Relaxed surfaces of VAl4 (C2/m)

Miller indices refer to the conventional cell with roughly a = 45.1 Å, b = 5.3 Å, c = 4.9 Å, beta = 89.7°. A slab's termination, or an adsorbate's site, needn't be the most stable one. Unless it was free, the lattice is the bulk crystal's, which may come from another functional.

A (100) slab (64 Al and 16 V atoms), relaxed in r2SCAN:
80
Lattice="4.8875 0 0 0 10.6722 0 0 0 34.9558" pbc="T T F"
Al 2.017 0 7.244
Al 2.017 5.336 7.244
Al 4.39 1.35 7.344
Al 1.854 2.668 7.326
Al 4.39 3.985 7.344
Al 4.39 6.686 7.344
Al 1.854 8.004 7.326
Al 4.39 9.321 7.344
Al 0.289 0 9.639
Al 0.289 5.336 9.639
Al 2.73 1.354 9.671
V 0.22 2.668 9.733
Al 2.73 3.981 9.671
Al 2.73 6.69 9.671
V 0.22 8.004 9.733
Al 2.73 9.317 9.671
V 3.725 0 11.905
Al 1.278 1.333 11.899
Al 3.722 2.668 11.923
Al 1.278 4.002 11.899
V 3.725 5.336 11.905
Al 1.278 6.669 11.899
Al 3.722 8.004 11.923
Al 1.278 9.338 11.899
Al 2.296 0 14.125
Al 4.743 1.335 14.137
V 2.295 2.668 14.149
Al 4.743 4.001 14.137
Al 2.296 5.336 14.125
Al 4.743 6.671 14.137
V 2.295 8.004 14.149
Al 4.743 9.337 14.137
V 0.87 0 16.362
Al 3.312 1.334 16.363
Al 0.867 2.668 16.369
Al 3.312 4.002 16.363
V 0.87 5.336 16.362
Al 3.312 6.67 16.363
Al 0.867 8.004 16.369
Al 3.312 9.338 16.363
Al 4.331 0 18.587
Al 1.886 1.334 18.593
V 4.328 2.668 18.594
Al 1.886 4.003 18.593
Al 4.331 5.336 18.587
Al 1.886 6.67 18.593
V 4.328 8.004 18.594
Al 1.886 9.339 18.593
V 2.903 0 20.806
Al 0.455 1.333 20.819
Al 2.902 2.668 20.83
Al 0.455 4.004 20.819
V 2.903 5.336 20.806
Al 0.455 6.669 20.819
Al 2.902 8.004 20.83
Al 0.455 9.34 20.819
Al 1.476 0 23.033
Al 1.476 5.337 23.033
Al 3.92 1.335 23.057
V 1.473 2.668 23.051
Al 3.92 4.002 23.057
Al 3.92 6.671 23.057
V 1.473 8.005 23.051
Al 3.92 9.338 23.057
V 0.09 0.001 25.223
V 0.09 5.337 25.223
Al 2.468 1.314 25.285
Al 0.022 2.669 25.317
Al 2.468 4.023 25.285
Al 2.468 6.65 25.285
Al 0.022 8.005 25.317
Al 2.468 9.359 25.285
Al 3.344 0 27.629
Al 0.808 1.318 27.611
Al 0.808 4.019 27.612
Al 3.344 5.336 27.629
Al 0.808 6.654 27.611
Al 0.808 9.355 27.612
Al 3.181 2.668 27.712
Al 3.181 8.005 27.712

A (401) slab (192 Al and 48 V atoms), relaxed in r2SCAN:
240
Lattice="10.6722 0 0 -2.6681 24.5852 0 0 0 26.3399" pbc="T T F"
Al 1.327 7.963 7.209
Al 6.663 7.963 7.209
Al 0.028 10.478 7.173
Al 5.364 10.478 7.173
Al 4.01 7.928 7.256
Al 9.346 7.928 7.256
Al 1.376 12.849 7.342
Al 6.713 12.849 7.342
Al -1.352 12.86 7.331
Al 3.984 12.86 7.331
Al -0.001 15.307 7.298
Al 5.335 15.307 7.298
Al 0 5.409 7.39
Al 2.665 5.403 7.39
Al 5.336 5.409 7.39
Al 8.001 5.403 7.39
Al 0.018 20.198 7.44
Al 5.354 20.198 7.44
Al 2.669 0.401 7.542
Al 8.006 0.401 7.542
V 2.684 10.305 7.495
V 8.02 10.305 7.495
Al -1.367 17.726 7.502
Al 1.366 17.749 7.466
Al 3.969 17.726 7.502
Al 6.702 17.749 7.466
Al 1.296 2.835 7.591
Al 4.045 2.833 7.592
Al 6.632 2.835 7.591
Al 9.381 2.833 7.592
V 2.667 15.208 7.603
V 8.003 15.208 7.603
Al -1.362 22.619 7.613
Al 1.374 22.615 7.62
Al 3.974 22.619 7.613
Al 6.71 22.615 7.62
V 2.675 20.129 7.747
V 8.011 20.129 7.747
V 0.004 0.423 7.881
V 5.34 0.423 7.881
V -0.019 8.891 9.473
V 5.317 8.891 9.473
Al 2.653 8.82 9.634
Al 7.99 8.82 9.634
Al 1.323 11.339 9.595
Al 4.012 11.337 9.593
Al 6.659 11.339 9.595
Al 9.348 11.337 9.593
Al 1.311 6.422 9.664
Al 4.01 6.404 9.677
Al 6.648 6.422 9.664
Al 9.346 6.404 9.677
Al 2.672 13.738 9.709
Al 8.009 13.738 9.709
V 0.006 13.791 9.663
V 5.342 13.791 9.663
Al -1.321 16.224 9.73
Al 1.316 16.23 9.717
Al 4.015 16.224 9.73
Al 6.652 16.23 9.717
Al 2.669 3.927 9.779
Al 8.005 3.927 9.779
Al 2.665 18.622 9.833
Al 8.001 18.622 9.833
V -0.005 18.674 9.811
V 5.331 18.674 9.811
Al 0.002 3.873 9.897
Al 5.338 3.873 9.897
Al -1.32 21.113 9.869
Al 1.32 21.114 9.87
Al 4.016 21.113 9.869
Al 6.656 21.114 9.87
Al 1.321 1.406 10.005
Al 4.015 1.405 10.003
Al 6.657 1.406 10.005
Al 9.351 1.405 10.003
Al 2.669 23.499 9.979
Al 8.005 23.499 9.979
V 0 23.565 9.956
V 5.336 23.565 9.956
Al 1.307 9.843 11.831
Al 4.019 9.845 11.837
Al 6.643 9.843 11.831
Al 9.355 9.845 11.837
Al -0.001 12.308 11.842
Al 5.335 12.308 11.842
Al -0.004 7.34 11.908
Al 5.332 7.34 11.908
V 2.669 12.269 11.888
V 8.005 12.269 11.888
Al -1.335 14.742 11.937
Al 1.334 14.745 11.933
Al 4.001 14.742 11.937
Al 6.67 14.745 11.933
Al 2.664 7.324 11.993
Al 8.001 7.324 11.993
Al -0.004 17.181 11.985
V 2.662 17.172 12.03
Al 5.333 17.181 11.985
V 7.998 17.172 12.03
Al 1.323 4.824 12.116
Al 4.016 4.822 12.122
Al 6.659 4.824 12.116
Al 9.352 4.822 12.122
Al -1.341 19.628 12.078
Al 1.338 19.629 12.076
Al 3.995 19.628 12.078
Al 6.675 19.629 12.076
Al -0.001 22.074 12.129
Al 5.335 22.074 12.129
Al 2.668 2.4 12.218
Al 8.004 2.4 12.218
V 2.667 22.056 12.175
V 8.003 22.056 12.175
Al -1.338 24.518 12.219
Al 1.336 24.518 12.219
Al 3.998 24.518 12.219
Al 6.672 24.518 12.219
V -0.001 2.371 12.32
V 5.335 2.371 12.32
V 0.001 10.8 14.02
V 5.337 10.8 14.02
Al 2.668 10.771 14.121
Al 8.005 10.771 14.121
Al -1.33 13.238 14.121
Al 1.333 13.238 14.121
Al 4.006 13.238 14.121
Al 6.669 13.238 14.121
Al 1.32 8.349 14.218
Al 4.013 8.347 14.224
Al 6.656 8.349 14.218
Al 9.349 8.347 14.224
V 0.001 15.7 14.164
Al 2.669 15.682 14.211
V 5.337 15.7 14.164
Al 8.005 15.682 14.211
Al 2.672 5.847 14.347
Al 8.008 5.847 14.347
Al -1.327 18.128 14.262
Al 1.33 18.127 14.264
Al 4.009 18.128 14.262
Al 6.666 18.127 14.264
V 0.006 20.584 14.31
V 5.343 20.584 14.31
Al 0.004 5.831 14.432
Al 5.34 5.831 14.432
Al 2.672 20.575 14.355
Al 8.008 20.575 14.355
Al -1.333 23.014 14.403
Al 1.334 23.011 14.407
Al 4.003 23.014 14.403
Al 6.67 23.011 14.407
Al 0.001 0.863 14.498
V 2.667 0.902 14.452
Al 5.337 0.863 14.498
V 8.003 0.902 14.452
Al 1.317 3.326 14.503
Al 4.029 3.328 14.509
Al 6.653 3.326 14.503
Al 9.365 3.328 14.509
Al 1.321 11.766 16.337
Al 4.015 11.765 16.335
Al 6.657 11.766 16.337
Al 9.351 11.765 16.335
Al -0.002 9.297 16.443
Al 5.334 9.297 16.443
V 2.669 14.191 16.384
V 8.005 14.191 16.384
Al -0.001 14.257 16.361
Al 5.335 14.257 16.361
Al -1.348 16.643 16.471
Al 1.348 16.642 16.47
Al 3.988 16.643 16.471
Al 6.684 16.642 16.47
Al 0.003 19.135 16.507
V 2.673 19.082 16.529
Al 5.339 19.135 16.507
V 8.009 19.082 16.529
Al 2.667 9.244 16.561
Al 8.003 9.244 16.561
Al -1.347 21.532 16.61
Al 1.352 21.526 16.623
Al 3.989 21.532 16.61
Al 6.688 21.526 16.623
Al -0.004 24.018 16.631
Al 5.332 24.018 16.631
Al 1.324 1.834 16.747
Al 4.013 1.832 16.745
Al 6.66 1.834 16.747
Al 9.349 1.832 16.745
Al 2.683 4.351 16.706
Al 8.019 4.351 16.706
Al 4.025 6.749 16.676
Al 9.361 6.749 16.676
Al 1.326 6.767 16.663
Al 6.663 6.767 16.663
V 2.662 23.965 16.677
V 7.998 23.965 16.677
V 0.019 4.28 16.867
V 5.355 4.28 16.867
V -0.004 12.748 18.459
V 5.332 12.748 18.459
V -0.007 17.627 18.593
V 5.329 17.627 18.593
Al 1.291 10.338 18.748
Al 4.041 10.336 18.748
Al 6.628 10.338 18.748
Al 9.377 10.336 18.748
Al -1.306 15.137 18.727
Al 1.294 15.141 18.719
Al 4.03 15.137 18.727
Al 6.63 15.141 18.719
V 0.001 22.548 18.737
V 5.338 22.548 18.737
V 2.652 2.866 18.844
V 7.988 2.866 18.844
Al 2.667 12.77 18.798
Al 8.003 12.77 18.798
Al -1.301 20.03 18.838
Al 4.035 20.03 18.838
Al 0 7.762 18.95
Al 2.671 7.768 18.95
Al 5.336 7.762 18.95
Al 8.007 7.768 18.95
Al 2.65 17.558 18.899
Al 7.986 17.558 18.899
Al 1.302 20.008 18.874
Al 6.639 20.008 18.874
Al 1.352 0.311 19.008
Al 3.96 0.322 18.998
Al 6.688 0.311 19.008
Al 9.296 0.322 18.998
Al 2.669 22.449 19.041
Al 8.005 22.449 19.041
Al 1.326 5.243 19.084
Al 4.009 5.207 19.13
Al 6.663 5.243 19.084
Al 9.345 5.207 19.13
Al -0.028 2.693 19.167
Al 5.308 2.693 19.167

A (401) slab (192 Al and 48 V atoms), relaxed in r2SCAN:
240
Lattice="10.6722 0 0 -2.6681 24.5852 0 0 0 26.4766" pbc="T T F"
Al 2.681 7.003 7.216
Al 8.017 7.003 7.216
Al 2.694 11.913 7.348
Al 8.03 11.913 7.348
Al 1.343 4.507 7.409
Al 4.001 4.507 7.409
Al 6.68 4.507 7.409
Al 9.337 4.507 7.409
Al 1.317 9.431 7.391
Al 6.653 9.431 7.391
Al 4.04 9.45 7.353
Al 9.376 9.45 7.353
Al 2.648 16.812 7.448
Al 7.984 16.812 7.448
V 0.01 6.874 7.518
V 5.346 6.874 7.518
Al -1.298 14.326 7.497
Al 1.312 14.346 7.465
Al 4.038 14.326 7.497
Al 6.648 14.346 7.465
Al 2.671 21.632 7.549
Al 8.007 21.632 7.549
Al 2.672 2.078 7.555
Al 8.008 2.078 7.555
V 0.02 11.844 7.623
V 5.356 11.844 7.623
Al -1.31 19.243 7.606
Al 1.298 19.241 7.608
Al 4.026 19.243 7.606
Al 6.634 19.241 7.608
Al 0.004 1.901 7.669
Al 5.34 1.901 7.669
V -0.012 16.729 7.739
V 5.324 16.729 7.739
Al -1.328 24.089 7.779
Al 1.334 24.09 7.779
Al 4.008 24.089 7.779
Al 6.67 24.09 7.779
V 0.002 21.646 7.865
V 5.338 21.646 7.865
Al 4.018 7.95 9.642
Al 9.354 7.95 9.642
Al 2.666 5.478 9.66
Al 8.002 5.478 9.66
Al 1.314 7.947 9.657
Al 6.65 7.947 9.657
Al 0.002 10.365 9.709
V 2.669 10.369 9.709
Al 5.338 10.365 9.709
V 8.006 10.369 9.709
Al -1.332 12.836 9.746
Al 1.354 12.842 9.736
Al 4.004 12.836 9.746
Al 6.69 12.842 9.736
Al -0.001 5.353 9.771
Al 5.336 5.353 9.771
Al 0.009 15.247 9.84
Al 5.345 15.247 9.84
V 2.682 15.278 9.803
V 8.019 15.278 9.803
Al 1.325 2.873 9.895
Al 4.021 2.869 9.898
Al 6.661 2.873 9.895
Al 9.357 2.869 9.898
Al -1.353 17.733 9.864
Al 1.35 17.736 9.864
Al 3.983 17.733 9.864
Al 6.687 17.736 9.864
Al 2.67 0.455 10.018
Al 8.006 0.455 10.018
Al -0.002 20.133 9.963
Al 5.334 20.133 9.963
V 2.665 20.152 9.964
V 8.002 20.152 9.964
Al -1.351 22.605 10.018
Al 1.352 22.606 10.019
Al 3.985 22.605 10.018
Al 6.688 22.606 10.019
V 0.003 0.423 10.142
V 5.339 0.423 10.142
V -0.018 8.902 11.883
V 5.318 8.902 11.883
Al 1.318 6.442 12.02
Al 4.005 6.444 12.017
Al 6.654 6.442 12.02
Al 9.342 6.444 12.017
Al 2.655 8.861 11.955
Al 7.991 8.861 11.955
Al 1.33 11.348 11.954
Al 4.001 11.345 11.955
Al 6.666 11.348 11.954
Al 9.337 11.345 11.955
V 0.006 13.8 12.021
Al 2.672 13.793 11.996
V 5.342 13.8 12.021
Al 8.008 13.793 11.996
Al 2.671 3.98 12.072
Al 8.007 3.98 12.072
Al -1.326 16.248 12.073
Al 1.335 16.244 12.072
Al 4.011 16.248 12.073
Al 6.671 16.244 12.072
Al 2.668 18.68 12.13
Al 8.005 18.68 12.13
Al 0.003 3.921 12.227
Al 5.339 3.921 12.227
V 0 18.678 12.165
V 5.336 18.678 12.165
Al -1.334 21.119 12.215
Al 1.327 21.119 12.215
Al 4.002 21.119 12.215
Al 6.663 21.119 12.215
Al 1.314 1.422 12.291
Al 4.032 1.42 12.295
Al 6.65 1.422 12.291
Al 9.368 1.42 12.295
Al 2.667 23.545 12.279
Al 8.003 23.545 12.279
V -0.002 23.573 12.298
V 5.334 23.573 12.298
Al 1.304 9.869 14.182
Al 4.023 9.867 14.185
Al 6.64 9.869 14.182
Al 9.359 9.867 14.185
Al 0.001 12.329 14.198
V 2.67 12.301 14.178
Al 5.337 12.329 14.198
V 8.006 12.301 14.178
Al -0.003 7.368 14.25
Al 5.333 7.368 14.25
Al -1.334 14.756 14.262
Al 1.341 14.756 14.262
Al 4.002 14.756 14.262
Al 6.677 14.756 14.262
Al 0 17.195 14.347
V 2.669 17.197 14.311
Al 5.336 17.195 14.347
V 8.005 17.197 14.311
Al 2.665 7.309 14.405
Al 8.001 7.309 14.405
Al -1.342 19.627 14.404
Al 1.333 19.63 14.405
Al 3.994 19.627 14.404
Al 6.669 19.63 14.405
Al 2.681 2.428 14.522
Al 8.017 2.428 14.522
Al 1.331 4.846 14.46
Al 4.018 4.847 14.456
Al 6.667 4.846 14.46
Al 9.354 4.847 14.456
Al -0.004 22.081 14.48
V 2.662 22.075 14.456
Al 5.332 22.081 14.48
V 7.998 22.075 14.456
Al -1.333 24.53 14.522
Al 1.338 24.526 14.523
Al 4.003 24.53 14.522
Al 6.674 24.526 14.523
V 0.018 2.387 14.593
V 5.354 2.387 14.593
V -0.003 10.867 16.335
V 5.333 10.867 16.335
Al 2.666 10.835 16.459
Al 8.002 10.835 16.459
Al -1.317 13.27 16.459
Al 1.317 13.269 16.457
Al 4.019 13.27 16.459
Al 6.653 13.269 16.457
V 0.003 15.723 16.513
Al 2.671 15.742 16.513
V 5.339 15.723 16.513
Al 8.007 15.742 16.513
Al 1.315 8.42 16.579
Al 4.011 8.417 16.582
Al 6.651 8.42 16.579
Al 9.347 8.417 16.582
Al -1.315 18.141 16.613
Al 1.318 18.139 16.613
Al 4.021 18.141 16.613
Al 6.654 18.139 16.613
Al 2.659 20.627 16.636
Al 7.995 20.627 16.636
Al 0.001 5.937 16.706
Al 5.337 5.937 16.706
V -0.014 20.596 16.674
V 5.322 20.596 16.674
Al -1.336 23.038 16.73
Al 1.314 23.033 16.741
Al 4 23.038 16.73
Al 6.65 23.033 16.741
Al -0.002 0.925 16.768
V 2.667 0.92 16.768
Al 5.334 0.925 16.768
V 8.003 0.92 16.768
Al 1.318 3.339 16.835
Al 4.022 3.342 16.82
Al 6.654 3.339 16.835
Al 9.358 3.342 16.82
Al 2.67 5.811 16.817
Al 8.006 5.811 16.817
V 2.666 14.229 18.612
V 8.003 14.229 18.612
Al 1.334 11.784 18.698
Al 3.996 11.785 18.698
Al 6.67 11.784 18.698
Al 9.332 11.785 18.698
V 2.68 19.145 18.738
V 8.016 19.145 18.738
Al -0.004 9.388 18.808
Al 5.332 9.388 18.808
Al 2.665 9.211 18.922
Al 8.001 9.211 18.922
Al -0.003 14.243 18.928
Al 5.333 14.243 18.928
Al -1.358 16.632 18.871
Al 1.37 16.633 18.868
Al 3.978 16.632 18.871
Al 6.706 16.633 18.868
V 2.648 24.03 18.853
V 7.984 24.03 18.853
V -0.01 4.415 18.958
V 5.326 4.415 18.958
Al 0.02 19.063 19.029
Al 5.356 19.063 19.029
Al -1.37 21.549 18.979
Al 1.356 21.529 19.011
Al 3.967 21.549 18.979
Al 6.692 21.529 19.011
Al 1.296 1.839 19.123
Al 6.632 1.839 19.123
Al 4.019 1.858 19.085
Al 9.355 1.858 19.085
Al 1.335 6.782 19.068
Al 3.993 6.783 19.067
Al 6.671 6.782 19.068
Al 9.329 6.783 19.067
Al -0.026 23.961 19.129
Al 5.31 23.961 19.129
Al 2.655 4.286 19.261
Al 7.991 4.286 19.261

A (601) slab (192 Al and 48 V atoms), relaxed in r2SCAN:
240
Lattice="10.6722 0 0 -2.6681 26.8484 0 0 0 28.32" pbc="T T F"
Al 1.327 6.895 7.126
Al 4.013 6.893 7.126
Al 6.663 6.895 7.126
Al 9.349 6.893 7.126
Al 2.671 4.537 7.57
Al 8.007 4.537 7.57
V 0.003 4.637 7.881
V 5.339 4.637 7.881
Al 1.306 2.25 8.025
Al 6.642 2.25 8.025
Al 4.042 2.251 8.031
Al 9.378 2.251 8.031
Al 0.017 26.702 8.291
Al 5.353 26.702 8.291
V 2.675 26.707 8.608
V 8.011 26.707 8.608
Al -1.366 24.313 8.798
Al 1.365 24.327 8.765
Al 3.97 24.313 8.798
Al 6.701 24.327 8.765
Al 2.67 8.406 9.012
Al 8.006 8.406 9.012
Al 0.001 21.908 9.039
Al 5.337 21.908 9.039
Al 0.002 8.351 9.203
Al 5.338 8.351 9.203
V 2.667 21.878 9.358
V 8.003 21.878 9.358
Al -1.359 19.532 9.522
Al 1.37 19.529 9.53
Al 3.977 19.532 9.522
Al 6.706 19.529 9.53
Al 1.334 5.995 9.759
Al 4.004 5.995 9.756
Al 6.67 5.995 9.759
Al 9.34 5.995 9.756
Al 0.011 17.175 9.769
Al 5.347 17.175 9.769
V 2.676 17.097 10.117
V 8.012 17.097 10.117
Al 0.001 3.561 10.202
V 2.667 3.619 10.182
Al 5.337 3.561 10.202
V 8.003 3.619 10.182
Al -1.316 14.776 10.266
Al 1.318 14.783 10.252
Al 4.02 14.776 10.266
Al 6.654 14.783 10.252
Al 1.353 1.207 10.516
Al 3.983 1.208 10.516
Al 6.689 1.207 10.516
Al 9.319 1.208 10.516
Al -0.004 12.318 10.708
Al 5.332 12.318 10.708
Al 2.663 12.356 10.776
Al 7.999 12.356 10.776
Al 2.665 25.615 10.931
Al 8.001 25.615 10.931
V -0.005 25.663 10.908
V 5.331 25.663 10.908
Al 1.317 9.842 11.148
Al 4.023 9.842 11.148
Al 6.653 9.842 11.148
Al 9.359 9.842 11.148
Al -1.319 23.25 11.264
Al 1.314 23.254 11.252
Al 4.017 23.25 11.264
Al 6.65 23.254 11.252
V 0.005 20.86 11.649
V 5.341 20.86 11.649
Al 2.673 7.455 11.724
Al 8.009 7.455 11.724
Al 2.672 20.808 11.698
Al 8.008 20.808 11.698
V 0.005 7.411 11.855
V 5.341 7.411 11.855
Al -1.316 18.438 12.026
Al 1.319 18.439 12.027
Al 4.02 18.438 12.026
Al 6.655 18.439 12.027
Al 1.332 4.998 12.208
Al 4.003 4.999 12.207
Al 6.668 4.998 12.208
Al 9.34 4.999 12.207
V -0.007 16.046 12.377
V 5.329 16.046 12.377
Al 2.664 16.021 12.482
Al 8 16.021 12.482
V 0 2.572 12.607
Al 2.668 2.576 12.564
V 5.337 2.572 12.607
Al 8.004 2.576 12.564
Al -1.32 13.678 12.889
Al 1.311 13.687 12.881
Al 4.016 13.678 12.889
Al 6.647 13.687 12.881
Al 1.327 0.17 12.953
Al 4.008 0.171 12.952
Al 6.663 0.17 12.953
Al 9.344 0.171 12.952
Al 0.001 11.209 13.333
Al 2.669 11.211 13.254
Al 5.338 11.209 13.333
Al 8.005 11.211 13.254
Al -0.003 24.604 13.307
Al 5.333 24.604 13.307
V 2.662 24.603 13.35
V 7.999 24.603 13.35
Al -1.334 22.199 13.7
Al 1.334 22.202 13.697
Al 4.003 22.199 13.7
Al 6.67 22.202 13.697
Al 1.315 8.767 13.811
Al 4.027 8.767 13.814
Al 6.651 8.767 13.811
Al 9.363 8.767 13.814
V 2.671 19.75 14.126
V 8.007 19.75 14.126
Al 0.001 19.792 14.058
Al 5.337 19.792 14.058
V 2.665 6.377 14.194
V 8.001 6.377 14.194
Al -0.001 6.335 14.262
Al 5.335 6.335 14.262
Al -1.315 17.359 14.509
Al 1.309 17.36 14.506
Al 4.022 17.359 14.509
Al 6.645 17.36 14.506
Al 1.334 3.927 14.62
Al 4.003 3.925 14.623
Al 6.67 3.927 14.62
Al 9.339 3.925 14.623
Al 0.003 1.523 15.013
V 2.674 1.524 14.97
Al 5.339 1.523 15.013
V 8.01 1.524 14.97
Al -0.001 14.917 14.987
Al 5.335 14.917 14.987
Al 2.667 14.916 15.066
Al 8.003 14.916 15.066
Al 1.32 12.449 15.431
Al 4.025 12.44 15.439
Al 6.656 12.449 15.431
Al 9.361 12.44 15.439
Al -1.327 25.956 15.367
Al 1.328 25.956 15.368
Al 4.009 25.956 15.367
Al 6.664 25.956 15.368
V 0 23.554 15.713
V 5.336 23.554 15.713
Al 2.673 10.106 15.838
Al 8.009 10.106 15.838
Al 2.668 23.55 15.756
Al 8.005 23.55 15.756
V 0.007 10.081 15.943
V 5.343 10.081 15.943
Al -1.332 21.128 16.113
Al 1.333 21.127 16.113
Al 4.004 21.128 16.113
Al 6.669 21.127 16.113
Al 1.316 7.689 16.294
Al 4.017 7.688 16.293
Al 6.652 7.689 16.294
Al 9.353 7.688 16.293
V -0.005 18.716 16.465
V 5.331 18.716 16.465
Al 2.664 5.319 16.622
Al 8 5.319 16.622
Al 2.664 18.672 16.596
Al 8 18.672 16.596
V -0.005 5.267 16.671
V 5.331 5.267 16.671
Al 1.319 2.876 17.056
Al 4.022 2.873 17.068
Al 6.656 2.876 17.056
Al 9.358 2.873 17.068
Al -1.317 16.284 17.172
Al 1.313 16.285 17.172
Al 4.019 16.284 17.172
Al 6.65 16.285 17.172
V 0.005 0.463 17.412
Al 2.671 0.512 17.389
V 5.341 0.463 17.412
Al 8.007 0.512 17.389
Al 2.673 13.771 17.544
Al 8.009 13.771 17.544
Al 0.004 13.809 17.612
Al 5.34 13.809 17.612
Al -1.353 24.92 17.804
Al 1.353 24.918 17.804
Al 3.983 24.92 17.804
Al 6.69 24.918 17.804
Al 4.018 11.344 18.068
Al 9.354 11.344 18.068
Al 1.316 11.351 18.054
Al 6.652 11.351 18.054
V 2.669 22.507 18.138
V 8.006 22.507 18.138
Al -0.001 22.566 18.118
Al 5.336 22.566 18.118
V 2.661 9.029 18.203
V 7.997 9.029 18.203
Al -0.011 8.952 18.551
Al 5.325 8.952 18.551
Al -1.334 20.132 18.562
Al 1.333 20.132 18.564
Al 4.003 20.132 18.562
Al 6.669 20.132 18.564
Al 1.359 6.594 18.798
Al 3.966 6.598 18.79
Al 6.695 6.594 18.798
Al 9.302 6.598 18.79
V 2.669 4.249 18.962
V 8.005 4.249 18.962
Al -0.002 17.776 19.117
Al 5.334 17.776 19.117
Al -0.001 4.219 19.281
Al 5.335 4.219 19.281
Al 2.666 17.721 19.308
Al 8.002 17.721 19.308
Al 1.366 1.814 19.522
Al 6.702 1.814 19.522
Al 3.971 1.8 19.555
Al 9.308 1.8 19.555
V -0.007 26.268 19.712
V 5.329 26.268 19.712
Al 2.651 26.273 20.029
Al 7.988 26.273 20.029
Al -1.306 23.877 20.295
Al 1.295 23.876 20.289
Al 4.03 23.877 20.295
Al 6.631 23.876 20.289
V -0.003 21.49 20.439
V 5.333 21.49 20.439
Al 2.665 21.589 20.75
Al 8.001 21.589 20.75
Al -1.327 19.232 21.194
Al 1.323 19.234 21.194
Al 4.009 19.232 21.194
Al 6.659 19.234 21.194
